Relaxed structures from a DFT study of a neutral Al atom on Ga's site in clean GaN(0001)-2×2 with Ga adatoms, strained by +3.0% in its plane

They can include metastable forms and reference structures, such as a clean host or a free molecule. Learned potentials proposed many of the starting structures, and made any amorphous part.

A slab (AlB3F9Ga62H9N60), relaxed in r2SCAN+rVV10 with the first 45 atoms held:
144
Lattice="11.3353 0 0 -5.6676 9.8166 0 0 0 27.5" pbc="T T F"
F 0.6 0.077 6
F 2.601 1.078 6
F 8.135 2.116 6
F 6.267 3.35 6
F 8.269 4.351 6
F 2.467 5.389 6
F 0.599 6.622 6
F 2.601 7.623 6
F -3.201 8.661 6
B 1.889 0 6.457
B 7.557 3.272 6.457
B 1.889 6.544 6.457
H 7.557 0 6.987
H -0.945 1.636 6.987
H 4.723 1.636 6.987
H 1.889 3.272 6.987
H -0.945 4.908 6.987
H 4.723 4.908 6.987
H -3.778 6.544 6.987
H -0.945 8.181 6.987
H 4.723 8.181 6.987
N 1.889 0 7.997
N 7.557 0 7.997
N -0.945 1.636 7.997
N 4.723 1.636 7.997
N 1.889 3.272 7.997
N 7.557 3.272 7.997
N -0.945 4.908 7.997
N 4.723 4.908 7.997
N -3.778 6.544 7.997
N 1.889 6.544 7.997
N -0.945 8.181 7.997
N 4.723 8.181 7.997
Ga 3.778 0 8.622
Ga 9.446 0 8.622
Ga 0.945 1.636 8.622
Ga 6.612 1.636 8.622
Ga -1.889 3.272 8.622
Ga 3.778 3.272 8.622
Ga 0.945 4.908 8.622
Ga 6.612 4.908 8.622
Ga -1.889 6.544 8.622
Ga 3.778 6.544 8.622
Ga -4.723 8.181 8.622
Ga 0.945 8.181 8.622
N 3.783 0 10.569
N 9.447 0.003 10.56
N 0.94 1.643 10.559
N 6.609 1.629 10.566
N -1.88 3.27 10.569
N 3.776 3.272 10.56
N 0.943 4.899 10.569
N 6.608 4.915 10.563
N -1.889 6.545 10.558
N 3.786 6.544 10.566
N 0.94 8.187 10.563
N 6.61 8.176 10.569
Ga 1.885 0.007 11.171
Ga -0.936 1.638 11.189
Ga 4.724 1.634 11.182
Ga 1.883 3.265 11.189
Ga 7.556 3.275 11.163
Ga -0.943 4.906 11.182
Ga 4.727 4.91 11.181
Ga 1.887 6.547 11.163
Ga 7.552 6.542 11.181
Ga -0.941 8.183 11.181
Ga 4.724 8.179 11.182
Ga 1.886 9.814 11.181
N 1.863 0.046 13.126
N -0.892 1.635 13.136
N 4.723 1.638 13.122
N 1.864 3.226 13.136
N 7.558 3.277 13.112
N -0.946 4.91 13.122
N 4.726 4.903 13.122
N 1.884 6.546 13.112
N 7.553 6.543 13.122
N -0.942 8.183 13.122
N 4.722 8.181 13.122
N 1.892 9.812 13.122
Ga 3.766 0.001 13.719
Ga 9.452 0.009 13.723
Al 0.945 1.635 13.746
Ga 6.619 1.638 13.72
Ga 3.768 3.272 13.723
Ga 9.45 3.264 13.719
Ga 0.95 4.901 13.719
Ga -1.892 6.549 13.725
Ga 3.774 6.54 13.72
Ga -4.717 8.192 13.719
Ga 6.613 4.907 13.753
Ga 0.946 8.179 13.753
N 9.441 0.01 15.658
N 0.945 1.636 15.664
N 6.624 1.637 15.656
N 3.772 3.282 15.658
N 9.441 3.263 15.655
N 0.955 4.908 15.655
N 6.612 4.908 15.724
N 3.772 6.535 15.656
N -1.895 6.554 15.659
N -4.712 8.182 15.655
N 0.945 8.18 15.724
N -1.896 9.808 15.655
Ga 7.576 0.032 16.294
Ga 4.723 1.636 16.255
Ga 10.365 1.637 16.282
Ga 7.576 3.241 16.294
Ga 1.902 3.295 16.283
Ga -0.945 4.909 16.255
Ga 4.686 4.908 16.294
Ga 1.907 6.512 16.294
Ga -3.761 6.577 16.294
Ga -0.981 8.182 16.294
Ga 4.723 8.18 16.255
Ga -3.765 9.794 16.283
N 4.724 1.636 18.117
N -0.945 4.909 18.117
N 4.723 8.18 18.117
N 7.566 0.016 18.269
N 10.377 1.636 18.259
N 1.896 3.284 18.26
N 7.566 3.257 18.269
N 4.705 4.909 18.269
N 1.898 6.529 18.269
N -3.77 6.56 18.269
N -0.962 8.181 18.269
N -3.772 9.805 18.259
Ga 0.945 1.636 18.531
Ga 6.612 4.909 18.525
Ga 0.945 8.181 18.526
Ga 3.792 0.029 18.98
Ga 6.579 1.636 18.985
Ga 3.793 3.244 18.98
Ga -1.871 3.299 18.98
Ga 0.913 4.906 18.981
Ga -1.872 6.516 18.984
Ga 3.795 6.573 18.985
Ga 6.581 8.183 18.98
Ga 3.797 9.791 18.98
Ga 4.718 1.636 20.598
Ga -0.943 4.904 20.598
Ga 4.725 8.185 20.598
